Relaxed structures from a DFT study of the intrinsic stacking fault on (111) in a random fcc Ag0.75Zn0.25 alloy

They can include metastable forms and reference structures, such as a clean host or a free molecule. Learned potentials proposed many of the starting structures, and made any amorphous part.

The alloy (54 Ag and 18 Zn atoms), relaxed in r2SCAN:
72
Lattice="8.5719 -4.949 0 0 9.898 0 -1.4287 0.8248 14.0146" pbc="T T T"
Ag 7.173 -0.82 1.14
Ag 5.646 1.653 1.108
Ag 1.476 4.002 1.127
Ag 1.404 -0.779 1.206
Ag 4.28 -0.796 1.169
Zn -0.024 1.627 1.198
Zn 2.826 1.611 1.195
Zn 4.277 4.129 1.156
Ag 7.077 4.124 1.192
Ag 0.035 6.582 1.175
Ag 2.872 6.607 1.258
Ag 5.707 6.566 1.254
Ag 4.264 2.464 3.419
Zn 4.305 -2.483 3.54
Ag 7.141 -2.481 3.537
Ag 5.724 -0.031 3.511
Ag 1.446 2.427 3.487
Ag 7.148 2.452 3.508
Zn 5.737 4.949 3.528
Ag 0.078 4.961 3.525
Ag 2.982 4.97 3.544
Zn 1.425 7.395 3.518
Ag -0.058 9.889 3.515
Ag 2.851 -0.143 3.562
Zn 2.858 3.283 5.791
Ag 5.664 3.352 5.784
Zn 4.32 5.791 5.828
Ag 0.054 8.194 5.83
Ag 7.106 -4.096 5.907
Ag 5.59 -1.687 5.865
Ag 1.407 0.815 5.86
Ag 7.124 0.79 5.866
Ag 4.242 0.877 5.851
Ag 0.078 3.299 5.914
Ag 1.549 5.747 5.861
Zn 2.833 8.261 5.869
Ag 4.238 4.203 8.102
Ag 2.911 6.641 8.147
Zn 5.723 -3.278 8.193
Ag 7.144 -0.902 8.204
Ag 1.404 -0.79 8.199
Ag 4.267 -0.764 8.199
Zn -0.008 1.638 8.197
Ag 5.698 1.693 8.2
Ag 2.745 1.784 8.167
Zn 1.418 4.166 8.223
Ag 7.157 4.178 8.206
Ag 0.019 6.533 8.19
Ag 7.249 -2.572 10.503
Ag 4.344 -2.478 10.49
Ag 2.83 0.06 10.538
Zn 1.415 2.474 10.487
Ag 4.194 2.527 10.526
Ag 7.189 2.475 10.526
Ag 5.687 4.939 10.498
Zn 2.866 4.988 10.495
Ag 1.483 7.426 10.515
Zn 0.008 9.85 10.532
Ag 5.738 0.044 10.591
Ag 0.076 4.873 10.573
Zn 4.295 0.808 12.841
Ag 1.395 0.895 12.824
Ag 5.7 3.208 12.842
Ag 2.735 3.33 12.838
Ag 4.241 5.754 12.843
Ag 0.019 8.274 12.848
Ag 2.917 -1.594 12.871
Ag 5.794 -1.627 12.878
Zn 7.178 0.851 12.857
Zn -0.042 3.275 12.873
Ag 1.399 5.803 12.878
Ag 7.118 5.777 12.874

The alloy (54 Ag and 18 Zn atoms), relaxed in r2SCAN:
72
Lattice="8.5719 -4.949 0 0 9.898 0 0 -1.6497 14.0313" pbc="T T T"
Ag 5.673 -1.636 1.149
Ag 7.076 0.825 1.142
Ag 0.027 3.25 1.104
Ag 2.887 3.154 1.137
Zn 5.727 3.282 1.126
Ag 7.111 -4.16 1.191
Ag 2.836 -1.61 1.188
Zn 1.403 0.792 1.205
Zn 4.283 0.797 1.17
Ag 8.531 3.293 1.195
Ag 1.433 5.733 1.167
Ag 4.28 5.664 1.239
Ag 8.568 -4.939 3.543
Ag 7.111 -2.488 3.504
Ag 5.683 0.01 3.495
Ag 8.554 0.008 3.494
Ag 2.879 0.057 3.496
Ag 1.46 2.508 3.502
Zn 7.185 2.5 3.489
Ag 4.435 2.561 3.46
Zn 2.826 4.916 3.503
Zn 5.74 4.941 3.517
Ag 1.395 7.416 3.531
Ag 4.252 -2.611 3.562
Ag 8.548 -1.672 5.849
Zn 4.296 0.847 5.804
Ag 7.112 0.896 5.802
Ag 2.982 3.284 5.818
Zn 5.74 3.32 5.788
Ag 1.487 5.732 5.832
Ag 7.018 -4.157 5.856
Ag 2.841 -1.628 5.864
Ag 5.662 -1.597 5.871
Ag 1.503 0.849 5.929
Ag 8.537 3.341 5.913
Zn 4.257 5.796 5.866
Ag 5.676 1.743 8.1
Ag 4.331 4.166 8.127
Ag 8.561 -3.371 8.201
Ag 5.686 -3.237 8.204
Zn 1.425 -0.822 8.201
Ag 7.134 -0.776 8.19
Ag 4.175 -0.68 8.185
Zn 2.858 1.703 8.221
Ag 1.448 4.059 8.168
Zn 7.142 4.148 8.19
Ag 2.833 6.645 8.205
Ag 0.022 6.667 8.223
Ag 0.107 -0.104 10.497
Zn 2.859 0.003 10.52
Ag 5.653 0.049 10.501
Ag 1.498 2.39 10.546
Zn 4.302 2.486 10.5
Ag 7.129 2.462 10.515
Ag 0.047 4.945 10.525
Ag 2.905 4.932 10.508
Ag 5.758 4.93 10.481
Ag 4.247 -2.416 10.568
Ag 7.156 -2.428 10.577
Zn 1.456 7.381 10.563
Ag 7.175 -4.09 12.827
Ag 4.278 0.791 12.828
Zn 5.694 -1.675 12.858
Ag 2.84 -1.584 12.899
Ag 7.134 0.746 12.863
Zn 1.41 0.82 12.865
Zn 0.024 3.304 12.853
Ag 2.828 3.254 12.853
Ag 5.699 3.26 12.854
Ag 1.433 5.765 12.85
Ag 4.303 5.772 12.872
Ag 0.024 8.266 12.885

The alloy (54 Ag and 18 Zn atoms), relaxed in r2SCAN:
72
Lattice="8.5719 -4.949 0 0 9.898 0 1.4287 0.8248 14.0331" pbc="T T T"
Ag 8.648 -1.721 1.122
Zn 4.302 0.788 1.15
Ag 7.099 0.775 1.084
Ag 2.929 3.18 1.132
Zn 5.678 3.3 1.117
Ag 5.7 -1.644 1.158
Zn 1.41 0.81 1.173
Ag 8.474 3.322 1.2
Ag 7.074 5.743 1.241
Ag 1.407 5.762 1.167
Ag 4.235 5.784 1.217
Ag 2.805 8.308 1.18
Ag 5.709 1.692 3.407
Ag 8.525 -3.378 3.531
Ag 4.308 -0.919 3.521
Ag 7.144 -0.874 3.516
Ag 2.847 1.586 3.455
Ag 8.578 1.624 3.494
Ag 1.477 4.089 3.51
Zn 7.118 4.107 3.524
Ag 4.36 4.163 3.508
Zn 2.831 6.566 3.499
Zn 5.727 6.611 3.511
Ag 1.405 9.038 3.514
Ag 4.289 0.811 5.815
Ag 7.106 0.83 5.841
Zn 5.722 3.295 5.789
Ag 8.479 3.35 5.822
Ag 1.446 5.759 5.819
Ag 4.409 5.803 5.804
Zn 7.165 5.794 5.811
Ag 2.851 8.223 5.841
Ag 8.527 -1.684 5.889
Zn 5.712 -1.613 5.859
Ag 1.415 0.861 5.928
Ag 2.969 3.299 5.914
Ag 5.608 1.787 8.146
Ag 7.094 4.22 8.122
Ag 5.76 6.647 8.131
Zn 8.583 -3.274 8.207
Ag 4.262 -0.777 8.191
Ag 7.127 -0.773 8.201
Zn 2.855 1.645 8.196
Ag 8.573 1.685 8.18
Ag 1.452 4.058 8.208
Zn 4.288 4.176 8.211
Ag 2.878 6.545 8.175
Ag 1.44 9.139 8.24
Ag 7.187 -2.485 10.493
Ag 5.677 0.068 10.544
Ag 1.536 2.376 10.507
Zn 4.29 2.478 10.486
Ag 7.085 2.517 10.487
Ag 8.554 4.946 10.531
Zn 5.743 4.978 10.523
Ag 1.471 7.42 10.537
Ag 4.332 7.423 10.513
Zn 2.87 -0.038 10.565
Ag 8.594 0.039 10.569
Ag 2.936 4.87 10.55
Ag 8.611 -1.6 12.846
Zn 7.126 0.806 12.829
Ag 5.698 3.288 12.8
Ag 5.73 -1.618 12.867
Ag 1.444 0.867 12.907
Ag 4.266 0.907 12.877
Ag 8.548 3.244 12.859
Zn 2.851 3.307 12.86
Zn 1.453 5.782 12.859
Ag 4.247 5.75 12.864
Ag 7.125 5.76 12.882
Ag 2.85 8.258 12.857

The alloy (54 Ag and 18 Zn atoms), relaxed in r2SCAN:
72
Lattice="8.5719 -4.949 0 0 9.898 0 -1.4287 0.8248 14.0316" pbc="T T T"
Ag 7.105 0.778 1.074
Ag 0.092 3.255 1.086
Zn 5.695 3.297 1.134
Ag 2.797 -1.583 1.175
Ag 5.694 -1.639 1.166
Zn 1.413 0.827 1.164
Zn 4.299 0.773 1.169
Ag 2.95 3.179 1.15
Ag 1.402 5.793 1.158
Ag 4.239 5.779 1.247
Ag 7.076 5.766 1.246
Ag -0.106 8.287 1.183
Ag 5.692 1.645 3.392
Zn 5.72 -3.302 3.542
Ag 4.274 -0.967 3.543
Ag 7.161 -0.86 3.479
Ag -0.013 1.645 3.484
Ag 2.871 1.618 3.49
Ag 1.491 4.147 3.468
Zn 7.15 4.139 3.523
Ag -0.017 6.606 3.497
Zn 2.828 6.584 3.488
Ag 1.375 9.08 3.482
Ag 4.412 4.155 3.564
Ag -0.027 0.021 5.846
Ag 2.872 0.023 5.848
Ag 5.698 0.039 5.815
Zn 4.247 2.453 5.816
Ag 7.052 2.563 5.787
Ag -0.009 4.953 5.84
Ag 2.904 4.955 5.817
Ag 1.489 7.432 5.809
Ag 7.009 -2.534 5.865
Ag 1.399 2.506 5.873
Zn 5.694 4.968 5.871
Zn 4.269 7.405 5.865
Ag 4.293 4.15 8.139
Ag -0.003 6.595 8.146
Zn 5.699 -3.278 8.183
Ag 4.306 -0.861 8.175
Ag 7.194 -0.885 8.188
Ag 1.398 -0.78 8.227
Zn 0.035 1.671 8.171
Ag 2.802 1.716 8.18
Ag 5.695 1.664 8.158
Zn 1.439 4.153 8.185
Ag 7.141 4.251 8.193
Ag 2.874 6.57 8.189
Ag 7.257 -2.573 10.477
Ag 4.333 -2.5 10.513
Zn 1.443 2.466 10.475
Ag 4.238 2.502 10.515
Ag 7.182 2.476 10.506
Ag 0.097 4.873 10.527
Ag 5.714 4.944 10.534
Zn 2.894 4.964 10.54
Ag 1.471 7.412 10.528
Zn 0.018 9.853 10.548
Ag 2.843 0.04 10.561
Ag 5.747 0.03 10.553
Ag 5.751 -1.598 12.841
Zn 4.281 0.798 12.84
Zn 7.173 0.837 12.827
Zn -0.007 3.31 12.838
Ag 2.845 3.277 12.814
Ag -0.01 8.263 12.838
Ag 7.166 -4.069 12.897
Ag 2.871 -1.634 12.882
Ag 1.413 0.901 12.868
Ag 5.705 3.244 12.854
Ag 1.388 5.742 12.879
Ag 4.274 5.752 12.899

The alloy (54 Ag and 18 Zn atoms), relaxed in r2SCAN:
72
Lattice="8.5719 -4.949 0 0 9.898 0 0 -1.6497 14.0204" pbc="T T T"
Ag 7.11 0.77 1.062
Ag 0.102 3.243 1.113
Zn 5.698 3.296 1.122
Ag 1.411 5.784 1.142
Ag 7.081 -4.137 1.245
Ag 2.796 -1.592 1.181
Ag 5.687 -1.639 1.172
Zn 1.427 0.82 1.192
Zn 4.299 0.773 1.172
Ag 2.949 3.183 1.154
Ag 8.482 3.337 1.186
Ag 4.242 5.778 1.235
Ag 5.699 1.639 3.383
Zn 5.714 -3.298 3.533
Ag 8.566 -3.314 3.507
Ag 4.264 -0.965 3.546
Ag 7.156 -0.859 3.476
Ag 1.372 -0.833 3.516
Ag 2.882 1.603 3.494
Ag 8.57 1.639 3.485
Ag 1.508 4.141 3.489
Zn 7.163 4.135 3.52
Ag 4.428 4.156 3.539
Zn 2.832 6.578 3.486
Zn 4.251 -2.458 5.848
Ag 7.02 -2.512 5.832
Ag 8.557 -0.024 5.828
Ag 5.657 0.051 5.823
Zn 4.278 2.453 5.814
Ag 7.078 2.528 5.756
Ag 2.956 4.93 5.83
Zn 5.735 4.961 5.836
Ag 1.484 7.38 5.821
Ag 8.526 -4.923 5.9
Ag 2.842 -0.004 5.882
Ag 1.489 2.472 5.878
Ag 5.657 3.34 8.11
Ag 4.344 5.83 8.107
Zn 7.139 -4.121 8.207
Ag 5.689 -1.618 8.165
Zn 1.389 0.811 8.166
Ag 7.123 0.827 8.15
Ag 4.151 0.954 8.243
Ag 0.015 3.209 8.167
Ag 8.549 3.314 8.178
Zn 2.853 3.356 8.157
Ag 1.445 5.749 8.186
Ag 2.806 -1.594 8.25
Ag 7.141 -2.447 10.538
Ag 0.101 -0.005 10.49
Zn 2.858 -0.01 10.535
Ag 5.65 0.041 10.505
Ag 1.559 2.411 10.462
Zn 4.365 2.531 10.532
Ag 7.169 2.469 10.529
Ag 0.029 4.925 10.517
Ag 2.921 4.917 10.469
Ag 5.769 4.952 10.487
Zn 1.422 7.39 10.524
Ag 4.227 -2.43 10.563
Zn 5.69 -1.676 12.832
Zn 1.433 0.85 12.817
Ag 4.286 0.807 12.819
Zn 0.041 3.299 12.819
Ag 2.826 3.266 12.843
Ag 1.432 5.793 12.811
Ag 7.178 -4.053 12.86
Ag 2.842 -1.566 12.892
Ag 7.14 0.773 12.851
Ag 5.71 3.287 12.878
Ag 4.3 5.787 12.866
Ag 0.031 8.318 12.882

The alloy (54 Ag and 18 Zn atoms), relaxed in r2SCAN:
72
Lattice="8.5719 -4.949 0 0 9.898 0 1.4287 0.8248 14.0272" pbc="T T T"
Ag 7.099 0.805 1.025
Ag 8.669 -1.699 1.095
Ag 5.678 -1.622 1.129
Zn 5.702 3.313 1.139
Ag 1.412 5.765 1.149
Zn 1.415 0.817 1.189
Zn 4.293 0.78 1.189
Ag 2.943 3.186 1.157
Ag 8.48 3.352 1.177
Ag 4.245 5.779 1.234
Ag 7.099 5.778 1.25
Ag 2.791 8.29 1.2
Ag 7.157 -0.861 3.44
Ag 5.709 1.637 3.38
Ag 8.58 -3.308 3.513
Ag 4.276 -0.977 3.541
Ag 2.889 1.599 3.49
Ag 8.565 1.638 3.469
Ag 1.512 4.136 3.498
Zn 7.167 4.132 3.522
Ag 4.425 4.152 3.538
Zn 2.831 6.565 3.495
Zn 5.723 6.593 3.518
Ag 1.366 9.067 3.517
Ag 7.02 -2.511 5.817
Ag 8.545 -0.035 5.814
Ag 5.665 0.051 5.816
Zn 4.29 2.468 5.784
Ag 7.092 2.531 5.762
Ag 2.969 4.92 5.847
Zn 5.744 4.963 5.821
Ag 1.47 7.365 5.811
Ag 2.84 -0.011 5.852
Ag 1.504 2.469 5.894
Ag 8.531 4.979 5.907
Zn 4.252 7.426 5.852
Ag 5.67 3.375 8.095
Ag 4.313 5.801 8.148
Ag 8.576 -1.724 8.161
Ag 5.683 -1.603 8.157
Zn 1.42 0.813 8.188
Ag 7.13 0.86 8.154
Ag 4.177 0.956 8.167
Zn 2.849 3.325 8.198
Ag 8.583 3.343 8.203
Ag 1.426 5.708 8.171
Zn 7.141 5.807 8.18
Ag 2.821 8.279 8.181
Ag 8.642 -3.367 10.466
Ag 4.218 -0.761 10.515
Ag 7.16 -0.822 10.51
Zn 2.879 1.655 10.525
Ag 5.681 1.682 10.507
Zn 4.326 4.114 10.493
Ag 7.114 4.15 10.477
Ag 2.847 6.613 10.519
Ag 5.715 6.591 10.488
Zn 1.42 9.086 10.524
Ag 8.586 1.636 10.559
Ag 1.576 4.058 10.551
Ag 5.69 -1.65 12.845
Ag 8.595 -1.569 12.843
Zn 7.118 0.808 12.798
Ag 1.491 0.913 12.839
Zn 2.914 3.28 12.838
Ag 8.588 3.328 12.805
Ag 4.235 5.685 12.827
Ag 4.307 0.881 12.927
Ag 5.766 3.27 12.869
Zn 1.435 5.775 12.85
Ag 7.153 5.798 12.905
Ag 2.825 8.232 12.85

The alloy (54 Ag and 18 Zn atoms), relaxed in r2SCAN:
72
Lattice="8.572 -4.9491 0 0 9.8981 0 -1.4287 0.8248 14.0492" pbc="T T T"
Ag 5.779 -3.311 1.141
Ag 1.42 4.011 1.141
Ag 4.294 4.074 1.135
Ag 7.122 -0.87 1.167
Zn 4.298 -0.841 1.166
Ag 1.554 -0.728 1.233
Ag 5.651 1.643 1.166
Zn 0.012 1.651 1.21
Zn 2.878 1.661 1.166
Ag 7.215 4.124 1.197
Ag -0.005 6.588 1.178
Ag 2.874 6.583 1.156
Ag 4.29 -2.434 3.455
Zn 2.862 -0.037 3.54
Ag 5.644 0.052 3.49
Ag 1.553 2.388 3.498
Zn 7.149 2.432 3.488
Zn 4.309 2.483 3.477
Ag -0.003 4.911 3.521
Ag 2.895 4.896 3.53
Ag 5.748 4.907 3.508
Ag 1.406 7.387 3.531
Ag 7.208 -2.518 3.566
Ag 0.03 9.87 3.55
Ag 5.734 -1.655 5.848
Ag 2.816 -1.626 5.824
Ag 7.127 0.805 5.818
Ag 4.16 0.891 5.807
Zn -0.018 3.293 5.829
Zn 2.834 3.295 5.832
Ag 5.683 3.288 5.787
Ag 4.318 5.789 5.846
Zn 7.115 -4.107 5.888
Ag 1.311 0.937 5.933
Ag 1.44 5.643 5.908
Ag -0.051 8.244 5.852
Ag 4.168 4.049 8.126
Ag 7.243 -0.892 8.159
Ag 4.268 -0.805 8.182
Ag 1.375 -0.717 8.218
Zn 2.859 1.636 8.184
Ag 5.7 1.626 8.176
Zn -0.028 1.669 8.212
Zn 1.422 4.081 8.192
Ag 7.105 4.2 8.203
Ag -0.009 6.602 8.196
Ag 2.828 6.626 8.203
Ag 5.674 6.591 8.246
Ag 1.398 2.465 10.447
Zn 4.269 -2.442 10.513
Ag 5.71 -0.066 10.536
Ag 2.838 0.017 10.523
Ag 4.268 2.484 10.528
Ag 7.133 2.535 10.527
Ag 0.013 4.935 10.515
Zn 5.7 4.926 10.502
Ag 2.903 4.972 10.507
Ag 1.434 7.471 10.55
Ag 7.107 -2.56 10.57
Zn -0.009 0.011 10.57
Zn 0.022 3.323 12.849
Zn 2.863 3.322 12.838
Ag 4.339 5.817 12.786
Ag 7.185 -4.023 12.933
Ag 2.921 -1.627 12.883
Zn 5.755 -1.626 12.874
Ag 4.297 0.835 12.888
Ag 7.152 0.789 12.856
Ag 1.463 0.958 12.901
Ag 5.687 3.339 12.858
Ag 1.442 5.717 12.854
Ag 0.01 8.308 12.879

The alloy (54 Ag and 18 Zn atoms), relaxed in r2SCAN:
72
Lattice="8.572 -4.9491 0 0 9.8981 0 0 -1.6497 14.0408" pbc="T T T"
Ag 7.149 -4.111 1.14
Ag 2.875 3.117 1.057
Ag 0.017 3.227 1.074
Ag 5.706 3.261 1.094
Zn 5.707 -1.668 1.162
Ag 2.942 -1.582 1.18
Zn 1.43 0.766 1.234
Zn 4.333 0.799 1.228
Ag 1.425 5.732 1.182
Ag 4.292 5.79 1.191
Ag 0.041 8.266 1.161
Ag 7.121 0.736 1.291
Ag 7.028 -2.353 3.447
Zn 4.251 -2.503 3.514
Zn 5.685 0.007 3.527
Ag 4.348 2.415 3.486
Ag 1.391 2.464 3.463
Ag 7.21 2.46 3.524
Zn 0.046 4.929 3.512
Ag 2.851 4.888 3.512
Ag 5.715 4.963 3.505
Ag 1.482 7.402 3.526
Ag 0.032 0.008 3.559
Ag 2.925 0 3.554
Ag 8.548 -1.662 5.798
Ag 5.581 -1.581 5.816
Zn 1.394 0.837 5.83
Zn 4.261 0.836 5.845
Ag 7.113 0.819 5.79
Ag 1.379 5.785 5.84
Ag 4.229 5.807 5.83
Ag 7.147 -4.111 5.853
Ag 2.739 -1.534 5.944
Ag 2.86 3.165 5.871
Ag 5.733 3.308 5.853
Zn 8.539 3.334 5.878
Ag 5.608 1.571 8.137
Ag 5.686 -3.279 8.195
Zn 1.385 -0.799 8.203
Zn 4.292 -0.831 8.199
Ag 7.136 -0.849 8.177
Ag 0.09 1.594 8.161
Zn 2.852 1.609 8.175
Ag 8.542 1.731 8.196
Ag 1.429 4.132 8.167
Ag 4.252 4.146 8.185
Ag 7.099 4.12 8.236
Ag 2.807 6.715 8.242
Ag 2.825 -0.019 10.438
Ag 5.707 -0.002 10.548
Zn 7.136 2.438 10.484
Ag 1.451 2.466 10.498
Ag 4.331 2.488 10.496
Ag 0.014 5.009 10.511
Ag 2.887 4.981 10.543
Zn 5.693 4.966 10.502
Ag 8.532 -5.03 10.557
Ag 4.27 -2.454 10.568
Ag 7.129 -2.534 10.553
Zn 1.434 7.424 10.578
Zn 7.158 -4.103 12.847
Zn 4.328 0.842 12.802
Zn 1.417 0.868 12.789
Ag 0.012 3.277 12.843
Ag 5.794 3.318 12.762
Ag 2.872 -1.474 12.935
Ag 7.176 0.838 12.851
Ag 2.897 3.231 12.868
Ag 1.508 5.802 12.867
Ag 4.397 5.773 12.883
Ag 0.073 8.308 12.886
Ag 5.708 -1.616 12.976

The alloy (54 Ag and 18 Zn atoms), relaxed in r2SCAN:
72
Lattice="8.572 -4.9491 0 0 9.8981 0 1.4287 0.8248 14.0372" pbc="T T T"
Ag 2.806 3.125 1.046
Ag 8.538 -1.721 1.08
Ag 5.641 3.226 1.123
Ag 7.101 5.754 1.129
Zn 5.755 -1.669 1.184
Ag 2.991 -1.534 1.198
Zn 1.384 0.788 1.188
Zn 4.34 0.812 1.217
Ag 8.617 3.324 1.181
Ag 4.265 5.734 1.161
Ag 1.436 5.778 1.18
Ag 7.147 0.841 1.26
Ag 8.58 -3.349 3.472
Zn 4.329 -0.816 3.54
Ag 7.11 -0.796 3.505
Ag 2.89 1.556 3.451
Zn 5.687 1.626 3.528
Zn 8.597 1.63 3.509
Ag 4.266 4.04 3.537
Ag 7.09 3.996 3.508
Ag 1.423 4.101 3.47
Ag 2.856 6.618 3.515
Ag 5.694 6.619 3.476
Ag 1.428 9.056 3.521
Ag 8.587 -1.691 5.843
Ag 5.69 -1.635 5.843
Zn 1.403 0.848 5.84
Ag 7.089 0.91 5.829
Zn 2.805 3.284 5.806
Zn 5.691 3.306 5.839
Ag 8.597 3.321 5.849
Ag 1.401 5.761 5.809
Ag 7.145 5.75 5.823
Ag 4.235 0.959 5.863
Ag 4.272 5.654 5.887
Ag 2.88 8.312 5.85
Zn 2.838 1.683 8.148
Ag 7.041 4.049 8.139
Ag 1.524 4.071 8.144
Ag 8.527 -3.316 8.221
Ag 7.137 -0.799 8.208
Ag 4.262 -0.675 8.236
Ag 8.577 1.634 8.216
Zn 5.729 1.653 8.18
Zn 4.284 4.089 8.166
Ag 2.86 6.63 8.176
Ag 5.685 6.625 8.192
Ag 1.425 9.173 8.221
Ag 4.25 2.457 10.419
Zn 7.133 -2.463 10.498
Ag 1.391 2.393 10.527
Ag 2.873 4.946 10.486
Zn 8.569 4.915 10.502
Ag 5.755 4.965 10.49
Ag 1.444 7.495 10.535
Ag 4.317 7.468 10.548
Ag 8.563 -0.058 10.576
Zn 2.867 0.003 10.567
Ag 5.705 0.029 10.571
Ag 7.133 2.479 10.556
Zn 8.576 -1.644 12.846
Zn 2.832 3.334 12.774
Zn 5.735 3.32 12.797
Ag 7.199 5.783 12.765
Ag 5.828 -1.644 12.888
Ag 1.484 0.887 12.868
Ag 4.293 1.006 12.923
Ag 8.593 3.329 12.864
Ag 4.305 5.705 12.853
Ag 1.443 5.76 12.858
Ag 2.943 8.298 12.881
Ag 7.136 0.862 12.987

The alloy (54 Ag and 18 Zn atoms), relaxed in r2SCAN:
72
Lattice="8.572 -4.9491 0 0 9.8981 0 -1.4287 0.8248 14.0402" pbc="T T T"
Ag 2.823 3.126 1.045
Ag -0.019 3.227 1.092
Ag 5.665 3.239 1.114
Ag 4.278 5.752 1.146
Ag 7.126 5.77 1.142
Zn 5.753 -1.669 1.165
Ag 2.991 -1.542 1.18
Zn 1.398 0.794 1.215
Zn 4.351 0.804 1.222
Ag 7.151 0.838 1.244
Ag 1.439 5.77 1.171
Ag 0.062 8.267 1.166
Ag 5.708 -3.269 3.466
Zn 4.304 -0.856 3.515
Ag 1.462 -0.843 3.513
Ag 7.106 -0.821 3.483
Ag 0.06 1.604 3.537
Ag 2.974 1.583 3.467
Zn 5.738 1.649 3.504
Ag 1.424 4.08 3.473
Ag 4.304 4.07 3.488
Ag 7.168 4.064 3.487
Zn 0.02 6.553 3.503
Ag 2.834 6.586 3.507
Ag 4.266 -2.446 5.817
Ag 5.662 0.013 5.778
Zn 1.427 2.47 5.831
Zn 4.284 2.47 5.835
Ag 7.102 2.46 5.797
Ag 0.012 4.906 5.831
Ag 5.701 4.931 5.829
Ag 1.372 7.473 5.833
Zn -0.021 9.895 5.839
Ag 7.206 -2.553 5.878
Ag 2.802 0.12 5.882
Ag 2.833 4.866 5.851
Ag 7.15 -0.861 8.188
Ag 4.236 -0.812 8.218
Ag 1.366 -0.691 8.201
Ag 5.66 1.636 8.159
Zn 0.011 1.703 8.161
Zn 2.844 1.687 8.187
Zn 1.401 4.116 8.174
Ag 4.241 4.064 8.168
Ag 7.155 4.207 8.209
Ag -0.026 6.586 8.172
Ag 2.81 6.595 8.163
Ag 5.659 6.598 8.239
Ag 1.381 2.471 10.434
Ag 7.095 -2.549 10.549
Zn 4.266 -2.447 10.499
Ag 7.138 2.528 10.517
Ag 0.001 4.944 10.5
Zn 5.712 4.918 10.503
Ag 2.891 4.97 10.49
Ag 1.447 7.463 10.528
Zn 0 0.008 10.563
Ag 2.813 0.034 10.556
Ag 5.676 -0.046 10.585
Ag 4.263 2.476 10.552
Zn 2.878 3.33 12.797
Zn -0.037 3.353 12.788
Ag 4.35 5.796 12.767
Ag 7.201 -4.056 12.881
Ag 2.966 -1.639 12.865
Zn 5.724 -1.626 12.853
Ag 7.151 0.813 12.858
Ag 1.429 1.017 12.931
Ag 5.737 3.329 12.85
Ag 1.451 5.711 12.853
Ag 0.081 8.295 12.863
Ag 4.269 0.868 12.981

The alloy (54 Ag and 18 Zn atoms), relaxed in r2SCAN:
72
Lattice="8.572 -4.9491 0 0 9.8981 0 0 -1.6497 14.0402" pbc="T T T"
Ag 7.12 -4.127 1.107
Zn 5.755 -1.664 1.146
Ag 8.541 -1.713 1.097
Ag 2.818 3.117 1.072
Ag 5.663 3.241 1.1
Ag 4.275 5.738 1.13
Ag 0.075 8.277 1.145
Ag 2.996 -1.563 1.215
Zn 1.389 0.792 1.233
Zn 4.359 0.802 1.243
Ag 7.156 0.85 1.231
Ag 1.442 5.768 1.165
Ag 5.694 -3.258 3.434
Ag 7.163 4.074 3.45
Ag 1.45 -0.857 3.54
Zn 4.285 -0.853 3.543
Ag 7.069 -0.785 3.481
Ag 0.045 1.607 3.521
Ag 2.962 1.569 3.495
Zn 5.722 1.668 3.503
Ag 1.413 4.08 3.481
Ag 4.304 4.066 3.491
Zn 0.032 6.57 3.48
Ag 2.832 6.563 3.517
Zn 8.541 -4.946 5.84
Ag 4.246 -2.452 5.817
Ag 7.161 -2.478 5.814
Ag 8.555 -0.004 5.798
Ag 5.585 0.076 5.804
Zn 1.395 2.478 5.801
Zn 4.263 2.487 5.838
Ag 7.119 2.473 5.758
Ag 5.742 4.96 5.797
Ag 1.387 7.418 5.845
Ag 2.733 0.121 5.944
Ag 2.867 4.826 5.881
Zn 2.836 3.238 8.148
Ag 0.064 3.276 8.132
Ag 5.636 3.26 8.125
Ag 7.162 -4.131 8.173
Ag 2.835 -1.581 8.224
Ag 5.698 -1.611 8.16
Zn 1.395 0.833 8.223
Zn 4.246 0.808 8.203
Ag 7.106 0.837 8.171
Ag 8.563 3.313 8.193
Ag 1.451 5.778 8.203
Ag 4.305 5.767 8.194
Ag 4.326 2.489 10.444
Ag 8.523 -4.97 10.545
Ag 5.688 0.036 10.543
Ag 1.423 2.477 10.453
Zn 7.172 2.477 10.467
Ag 2.893 4.935 10.518
Ag 0.001 5.017 10.526
Zn 5.722 4.972 10.486
Zn 1.445 7.423 10.54
Ag 4.232 -2.467 10.57
Ag 7.086 -2.487 10.554
Ag 2.816 0.02 10.579
Ag 5.778 3.312 12.732
Zn 7.146 -4.096 12.84
Zn 1.389 0.875 12.816
Zn 4.318 0.851 12.823
Ag 7.173 0.86 12.846
Ag 2.881 3.206 12.845
Ag 0.015 3.28 12.847
Ag 0.064 8.315 12.844
Ag 1.524 5.812 12.852
Ag 4.394 5.774 12.87
Ag 5.699 -1.603 12.972
Ag 2.861 -1.487 12.993
